Relaxed crystal structures

NeW54 (P-4m2), no spin, relaxed in r2SCAN:
{"group": "P-4m2", "cell": {"a": 9.553, "c": 9.582}, "sites": [["Ne", "1a", 0, 0, 0], ["W", "4j", 0.198, 0, 0.8949], ["W", "4j", 0.1667, 0, 0.5794], ["W", "4j", 0.1678, 0, 0.253], ["W", "2g", 0, 0.5, 0.0842], ["W", "2g", 0, 0.5, 0.4208], ["W", "2g", 0, 0.5, 0.7515], ["W", "4k", 0.334, 0.5, 0.0835], ["W", "4k", 0.3349, 0.5, 0.4188], ["W", "4k", 0.3332, 0.5, 0.7508], ["W", "8l", 0.3333, 0.1675, 0.0838], ["W", "8l", 0.3338, 0.1668, 0.416], ["W", "8l", 0.3376, 0.1697, 0.7449]]}

HeW54 (P-4m2), no spin, relaxed in r2SCAN:
{"group": "P-4m2", "cell": {"a": 9.529, "c": 9.526}, "sites": [["He", "1a", 0, 0, 0], ["W", "4j", 0.1803, 0, 0.9085], ["W", "4j", 0.1669, 0, 0.5813], ["W", "4j", 0.1675, 0, 0.2506], ["W", "2g", 0, 0.5, 0.0834], ["W", "2g", 0, 0.5, 0.4178], ["W", "2g", 0, 0.5, 0.75], ["W", "4k", 0.3336, 0.5, 0.0834], ["W", "4k", 0.3337, 0.5, 0.4175], ["W", "4k", 0.3334, 0.5, 0.7501], ["W", "8l", 0.3339, 0.1673, 0.0835], ["W", "8l", 0.3335, 0.1668, 0.4164], ["W", "8l", 0.3347, 0.1675, 0.7482]]}

TaW (Cmmm), relaxed in revTPSS:
{"group": "Cmmm", "cell": {"a": 3.202, "b": 4.567, "c": 4.506}, "sites": [["Ta", "2a", 0, 0, 0], ["W", "2c", 0.5, 0, 0.5]]}
